Relaxed structures: P6/mmm TiB2(10-12) on P21/m Zn3Mo2O9(101)

5 cells of TiB2(10-12) on 1 of Zn3Mo2O9(101), with [4-2-2-3] along [010]; the film is strained by +3.6% and +0.9% in the plane and −0.3% along its normal. The learned potential PET-MAD placed the film on the substrate, for up to three pairs of terminations. DFT then relaxed up to 6 Å on each side of the interface, with the rest of the substrate held and the rest of the film rigid, and the same atoms of each slab alone.

The interface (80 B, 20 Mo, 90 O, 40 Ti and 30 Zn atoms), relaxed in r2SCAN+rVV10:
260
Lattice="7.0909 0 0 0 13.7263 0 0 0 44.8" pbc="T T F"
O 3.315 4.448 6.83
O 0.233 4.451 6.83
O 1.769 7.979 7.042
Zn 5.32 4.207 7.18
O 5.32 2.349 7.668
Mo 1.774 4.28 7.731
O 0.238 10.192 8.05
O 3.307 10.189 8.051
Mo 1.771 9.203 8.207
O 1.774 2.662 8.423
Zn 5.316 9.909 8.449
O 1.77 12.913 8.467
O 5.315 5.265 8.779
O 5.323 8.091 8.881
Zn 0.1 12.199 8.877
Zn 3.441 12.197 8.873
O 1.775 5.406 9.088
O 5.316 11.692 9.147
Zn 1.773 0.92 9.272
Mo 5.317 1.601 9.27
O 3.887 0.571 9.416
O 6.75 0.574 9.418
O 1.77 8.428 9.797
Mo 5.319 6.621 9.864
O 5.315 2.841 10.511
Zn 1.773 6.646 10.601
O 3.884 6.517 10.897
O 6.753 6.511 10.896
O 0.324 11.649 10.918
O 3.221 11.648 10.917
Zn 5.315 11.471 11.109
O 1.773 1.427 11.212
O 5.319 9.645 11.831
Mo 1.772 11.468 11.932
O 0.34 3.694 12.316
O 3.205 3.694 12.316
Zn 5.318 3.384 12.385
Mo 1.773 2.65 12.464
O 1.773 6.431 12.57
O 1.773 9.859 12.607
O 5.318 12.623 12.646
Zn 0 5.763 12.944
Zn 3.545 5.763 12.944
O 1.773 12.63 13.241
O 5.318 1.668 13.281
O 5.318 5.096 13.318
Mo 5.318 8.877 13.424
Zn 1.773 8.143 13.503
O 3.886 7.832 13.572
O 6.751 7.832 13.572
Mo 5.318 0.05 13.971
O 1.773 1.869 14.045
O 5.318 10.116 14.67
Zn 1.773 0.066 14.796
O 3.886 13.545 15.002
O 6.75 13.545 15.002
O 0.341 5.211 15.059
O 3.205 5.211 15.059
Zn 5.318 4.964 15.265
O 1.773 8.64 15.391
O 5.318 3.161 16.016
Mo 1.773 4.98 16.09
O 0.34 10.924 16.489
O 3.205 10.924 16.489
Mo 1.773 9.879 16.637
Zn 5.318 10.614 16.558
O 1.773 13.661 16.743
O 1.773 3.362 16.78
O 5.318 6.127 16.82
Zn 0 12.993 17.117
Zn 3.545 12.993 17.117
O 1.773 6.133 17.415
O 5.318 8.898 17.454
O 5.318 12.326 17.491
Mo 5.318 2.381 17.597
O 3.886 1.336 17.745
O 6.751 1.336 17.745
Zn 1.773 1.646 17.676
Mo 5.318 7.28 18.144
O 1.773 9.099 18.218
O 5.318 3.62 18.843
Zn 1.773 7.296 18.969
O 3.886 7.049 19.175
O 6.75 7.049 19.175
O 0.341 12.441 19.232
O 3.205 12.441 19.232
Zn 5.318 12.194 19.439
O 1.773 2.144 19.564
O 5.318 10.39 20.189
Mo 1.773 12.21 20.263
Zn 5.318 4.117 20.731
O 0.34 4.427 20.662
O 3.205 4.427 20.662
Mo 1.773 3.383 20.81
O 1.773 7.164 20.916
O 1.773 10.592 20.953
O 5.318 13.356 20.993
Zn 0 6.497 21.29
Zn 3.545 6.497 21.29
O 5.318 2.401 21.627
O 1.773 13.363 21.588
O 5.318 5.829 21.664
O 6.663 8.467 21.781
Zn 1.773 8.876 21.849
Mo 5.318 9.61 21.77
O 3.828 8.663 22.011
Mo 5.357 0.804 22.307
O 1.811 2.601 22.39
O 5.585 10.788 23.051
Zn 1.762 0.774 23.198
O 3.179 6.002 23.28
O 3.939 0.559 23.355
O 6.785 0.874 23.387
O 0.404 5.443 23.456
Zn 5.389 5.481 23.611
O 1.292 9.055 23.717
O 2.786 11.427 23.698
O 5.521 3.603 24.26
Mo 1.94 5.368 24.352
Mo 1.77 10.453 24.662
Zn 5.616 10.652 25.032
O 1.952 0.541 25.125
O 2.629 3.852 25.083
O 0.365 11.486 25.212
Mo 6.048 2.273 25.289
Zn 3.764 13.519 25.254
O 4.924 6.149 25.397
O 5.793 8.792 25.408
O 5.781 0.481 25.782
O 1.769 6.372 25.775
O 4.392 11.797 25.841
Zn 1.549 2.324 25.998
O 2.623 9.821 26.116
Zn 0.641 13.233 26.178
Zn 4.11 4.647 26.426
Mo 5.942 7.368 26.462
O 5.128 2.788 27.046
O 6.555 5.484 27.238
O 0.611 8.057 27.251
O 3.71 13.717 27.354
Ti 4.192 11.748 27.688
Ti 5.509 0.693 27.794
Ti 6.936 3.496 27.773
Ti 1.292 6.191 27.826
Ti 2.509 8.827 27.754
B 4.728 7.9 28.118
B 1.863 2.438 28.195
B 3.299 5.169 28.263
B 6.149 10.662 28.298
B 0.461 13.385 28.251
B 0.546 1.363 28.635
B 1.971 4.11 28.643
B 3.376 6.851 28.613
B 4.826 9.623 28.588
B 6.201 12.334 28.617
Ti 2.682 0.343 28.967
Ti 4.124 3.094 28.976
Ti 5.553 5.819 29.047
Ti 6.94 8.598 29.037
Ti 1.199 11.329 29.113
B 3.388 10.283 29.436
B 6.278 2.038 29.563
B 0.637 4.773 29.615
B 2.029 7.506 29.616
B 4.872 13.004 29.634
B 1.996 9.242 29.946
B 3.415 12.003 29.934
B 4.85 1.016 29.972
B 6.274 3.761 29.956
B 0.602 6.497 29.996
Ti 1.34 2.711 30.445
Ti 4.171 8.206 30.418
Ti 2.768 5.45 30.466
Ti 5.567 10.946 30.49
Ti 7.003 13.683 30.457
B 3.475 1.68 30.869
B 4.9 4.418 30.879
B 6.305 7.166 30.887
B 0.628 9.907 30.889
B 2.057 12.658 30.877
B 2.087 0.639 31.339
B 3.502 3.382 31.328
B 4.92 6.126 31.345
B 0.655 11.621 31.345
B 6.333 8.871 31.361
Ti 5.643 2.337 31.798
Ti 7.06 5.088 31.813
Ti 1.391 7.837 31.814
Ti 2.804 10.581 31.773
Ti 4.216 13.322 31.818
B 0.714 1.3 32.263
B 2.132 4.041 32.268
B 3.552 6.79 32.264
B 4.954 9.529 32.261
B 6.383 12.281 32.274
B 6.407 0.267 32.713
B 0.732 3.01 32.706
B 2.153 5.753 32.714
B 3.569 8.499 32.71
B 4.982 11.243 32.71
Ti 2.873 1.971 33.168
Ti 4.291 4.716 33.168
Ti 5.709 7.461 33.168
Ti 0.036 10.207 33.168
Ti 1.455 12.952 33.168
B 5.034 0.926 33.617
B 6.452 3.671 33.617
B 0.779 6.417 33.617
B 2.197 9.162 33.617
B 3.616 11.907 33.617
B 5.054 2.634 34.067
B 6.472 5.379 34.067
B 0.8 8.124 34.067
B 2.218 10.87 34.067
B 3.636 13.615 34.067
Ti 0.12 1.59 34.538
Ti 1.538 4.336 34.538
Ti 2.956 7.081 34.538
Ti 4.374 9.826 34.538
Ti 5.793 12.571 34.538
B 2.26 0.553 34.98
B 3.678 3.299 34.98
B 5.096 6.044 34.98
B 6.514 8.789 34.98
B 0.842 11.534 34.98
B 2.273 2.266 35.438
B 3.691 5.011 35.438
B 5.11 7.756 35.438
B 6.528 10.502 35.438
B 0.855 13.247 35.438
Ti 4.481 1.199 35.855
Ti 5.899 3.944 35.855
Ti 0.226 6.689 35.855
Ti 1.644 9.434 35.855
Ti 3.062 12.18 35.855
B 6.572 0.186 36.426
B 0.899 2.931 36.426
B 2.317 5.676 36.426
B 3.735 8.421 36.426
B 5.154 11.167 36.426
B 6.587 1.895 36.838
B 0.914 4.641 36.838
B 2.333 7.386 36.838
B 3.751 10.131 36.838
B 5.169 12.876 36.838
Ti 1.72 0.831 37.252
Ti 3.138 3.576 37.252
Ti 4.557 6.321 37.252
Ti 5.975 9.066 37.252
Ti 0.302 11.812 37.252
B 5.139 2.594 37.632
B 6.558 5.339 37.632
B 0.885 8.084 37.632
B 2.303 10.829 37.632
B 3.721 13.575 37.632
B 3.734 1.563 37.919
B 5.152 4.308 37.919
B 6.57 7.053 37.919
B 0.897 9.799 37.919
B 2.316 12.544 37.919

The slab of P21/m Zn3Mo2O9(101) alone (20 Mo, 90 O and 30 Zn atoms), relaxed in r2SCAN+rVV10:
140
Lattice="7.0909 0 0 0 13.7263 0 0 0 33.6" pbc="T T F"
O 3.315 4.448 6.511
O 0.233 4.451 6.511
O 1.769 7.979 6.723
Zn 5.32 4.207 6.861
O 5.32 2.349 7.348
Mo 1.774 4.28 7.411
O 0.238 10.192 7.731
O 3.307 10.189 7.732
Mo 1.771 9.203 7.888
O 1.774 2.662 8.104
Zn 5.316 9.909 8.13
O 1.77 12.913 8.148
O 5.315 5.265 8.46
O 5.323 8.091 8.562
Zn 0.1 12.199 8.558
Zn 3.441 12.197 8.554
O 1.775 5.406 8.768
O 5.316 11.692 8.828
Zn 1.773 0.92 8.953
Mo 5.317 1.601 8.95
O 3.887 0.571 9.096
O 6.75 0.574 9.098
Mo 5.319 6.621 9.544
O 1.77 8.428 9.478
O 5.315 2.841 10.192
Zn 1.773 6.646 10.281
O 3.884 6.517 10.578
O 6.753 6.511 10.577
O 0.324 11.649 10.599
O 3.221 11.648 10.598
Zn 5.315 11.471 10.789
O 1.773 1.427 10.893
O 5.319 9.645 11.512
Mo 1.772 11.468 11.613
O 0.34 3.694 11.997
O 3.205 3.694 11.997
Mo 1.773 2.65 12.145
Zn 5.318 3.384 12.066
O 1.773 6.431 12.251
O 1.773 9.859 12.288
O 5.318 12.623 12.327
Zn 0 5.763 12.625
Zn 3.545 5.763 12.625
O 1.773 12.63 12.922
O 5.318 1.668 12.962
O 5.318 5.096 12.999
Mo 5.318 8.877 13.105
Zn 1.773 8.143 13.183
O 3.886 7.832 13.252
O 6.751 7.832 13.252
Mo 5.318 0.05 13.652
O 1.773 1.869 13.726
O 5.318 10.116 14.351
Zn 1.773 0.066 14.476
O 0.341 5.211 14.74
O 3.205 5.211 14.74
O 3.886 13.545 14.682
O 6.75 13.545 14.682
Zn 5.318 4.964 14.946
O 1.773 8.64 15.072
O 5.318 3.161 15.697
Mo 1.773 4.98 15.771
Zn 5.318 10.614 16.239
O 0.34 10.924 16.17
O 3.205 10.924 16.17
Mo 1.773 9.879 16.318
O 1.773 13.661 16.424
O 1.773 3.362 16.461
O 5.318 6.127 16.5
Zn 0 12.993 16.798
Zn 3.545 12.993 16.798
O 1.773 6.133 17.095
O 5.318 8.898 17.135
O 5.318 12.326 17.172
Mo 5.318 2.381 17.278
O 3.886 1.336 17.426
O 6.751 1.336 17.426
Zn 1.773 1.646 17.357
Mo 5.318 7.28 17.825
O 1.773 9.099 17.899
O 5.318 3.62 18.524
Zn 1.773 7.296 18.649
O 3.886 7.049 18.856
O 6.75 7.049 18.856
O 0.341 12.441 18.913
O 3.205 12.441 18.913
Zn 5.318 12.194 19.119
O 1.773 2.144 19.245
O 5.318 10.39 19.87
Mo 1.773 12.21 19.944
O 0.34 4.427 20.343
O 3.205 4.427 20.343
Zn 5.318 4.117 20.412
Mo 1.773 3.383 20.491
O 1.773 7.164 20.597
O 1.773 10.592 20.634
O 5.318 13.356 20.673
Zn 0 6.497 20.971
Zn 3.545 6.497 20.971
O 5.318 2.401 21.308
O 5.318 5.829 21.345
O 1.773 13.363 21.268
Zn 1.773 8.876 21.53
Mo 5.318 9.61 21.451
O 3.887 8.562 21.597
O 6.749 8.561 21.595
Mo 5.318 0.792 21.983
O 1.773 2.615 22.085
O 5.32 10.832 22.706
Zn 1.773 0.784 22.808
O 3.874 0.602 23.003
O 6.763 0.602 23.003
O 0.342 5.758 23.018
O 3.204 5.754 23.016
Zn 5.319 5.61 23.308
O 1.771 9.423 23.404
O 5.319 3.822 24.103
Mo 1.774 5.642 24.053
O 0.348 11.69 24.507
O 3.2 11.689 24.504
Zn 5.319 11.342 24.641
Mo 1.774 10.653 24.657
O 1.773 0.566 24.777
O 5.317 6.843 24.82
Zn 3.65 0.059 25.044
Zn 6.986 0.059 25.043
O 1.772 4.163 25.023
O 1.777 6.994 25.146
Zn 1.774 2.347 25.476
O 5.319 9.588 25.469
O 5.318 13.069 25.454
Mo 5.319 3.067 25.704
O 3.793 2.072 25.869
O 6.845 2.07 25.867
Mo 5.319 7.974 26.172
O 1.776 9.903 26.259
Zn 1.775 8.046 26.751
O 5.32 4.308 26.855
O 3.784 7.804 27.081
O 6.856 7.803 27.079

The strained slab of P6/mmm TiB2(10-12) alone (80 B and 40 Ti atoms), relaxed in r2SCAN+rVV10:
120
Lattice="7.0909 0 0 0 13.7263 0 0 0 24" pbc="T T F"
Ti 5.3 0.823 6.974
Ti 6.718 3.569 6.975
Ti 1.045 6.314 6.975
Ti 2.464 9.059 6.974
Ti 3.882 11.805 6.975
B 1.666 2.553 7.4
B 3.084 5.298 7.4
B 4.502 8.043 7.4
B 5.921 10.789 7.4
B 0.248 13.534 7.4
B 0.326 1.498 7.658
B 1.744 4.243 7.658
B 3.162 6.988 7.658
B 4.58 9.734 7.658
B 5.998 12.479 7.658
Ti 2.411 0.489 8.222
Ti 3.829 3.235 8.222
Ti 5.247 5.98 8.222
Ti 6.666 8.725 8.222
Ti 0.993 11.47 8.222
B 5.991 2.194 8.646
B 0.318 4.939 8.646
B 1.736 7.684 8.646
B 3.154 10.43 8.646
B 4.572 13.175 8.646
B 4.591 1.161 9.092
B 6.009 3.907 9.092
B 0.336 6.652 9.092
B 1.754 9.397 9.092
B 3.172 12.142 9.092
Ti 6.739 0.117 9.602
Ti 1.066 2.862 9.602
Ti 2.484 5.607 9.602
Ti 3.902 8.352 9.602
Ti 5.321 11.098 9.602
B 3.217 1.821 10.023
B 4.635 4.566 10.023
B 6.053 7.311 10.023
B 0.381 10.057 10.023
B 1.799 12.802 10.023
B 1.828 0.783 10.48
B 3.246 3.529 10.48
B 4.664 6.274 10.48
B 6.082 9.019 10.48
B 0.409 11.764 10.48
Ti 5.4 2.485 10.928
Ti 6.818 5.23 10.928
Ti 1.145 7.975 10.928
Ti 2.564 10.72 10.928
Ti 3.982 13.466 10.928
B 0.463 1.44 11.403
B 1.881 4.185 11.403
B 3.299 6.93 11.403
B 4.717 9.676 11.403
B 6.135 12.421 11.403
B 6.16 0.406 11.846
B 0.487 3.151 11.846
B 1.906 5.896 11.846
B 3.324 8.642 11.846
B 4.742 11.387 11.846
Ti 2.631 2.111 12.304
Ti 4.049 4.856 12.304
Ti 5.467 7.601 12.304
Ti 6.885 10.347 12.304
Ti 1.212 13.092 12.304
B 4.792 1.066 12.753
B 6.21 3.812 12.753
B 0.537 6.557 12.753
B 1.955 9.302 12.753
B 3.373 12.047 12.753
B 3.394 0.029 13.203
B 4.812 2.774 13.203
B 6.23 5.519 13.203
B 0.558 8.265 13.203
B 1.976 11.01 13.203
Ti 6.969 1.731 13.675
Ti 1.296 4.476 13.675
Ti 2.714 7.221 13.675
Ti 4.132 9.966 13.675
Ti 5.551 12.712 13.675
B 2.018 0.694 14.117
B 3.436 3.439 14.117
B 4.854 6.184 14.117
B 6.272 8.929 14.117
B 0.6 11.675 14.117
B 2.031 2.406 14.574
B 3.449 5.151 14.574
B 4.868 7.896 14.574
B 6.286 10.642 14.574
B 0.613 13.387 14.574
Ti 4.239 1.339 14.991
Ti 5.657 4.084 14.991
Ti 7.075 6.829 14.991
Ti 1.402 9.575 14.991
Ti 2.82 12.32 14.991
B 6.33 0.326 15.562
B 0.657 3.071 15.562
B 2.075 5.816 15.562
B 3.493 8.562 15.562
B 4.911 11.307 15.562
B 6.345 2.035 15.974
B 0.672 4.781 15.974
B 2.091 7.526 15.974
B 3.509 10.271 15.974
B 4.927 13.017 15.974
Ti 1.478 0.971 16.389
Ti 2.896 3.716 16.389
Ti 4.314 6.461 16.389
Ti 5.733 9.207 16.389
Ti 0.06 11.952 16.389
B 4.897 2.734 16.768
B 6.315 5.479 16.768
B 0.643 8.224 16.768
B 2.061 10.97 16.768
B 3.479 13.715 16.768
B 3.492 1.703 17.055
B 4.91 4.448 17.055
B 6.328 7.193 17.055
B 0.655 9.939 17.055
B 2.074 12.684 17.055
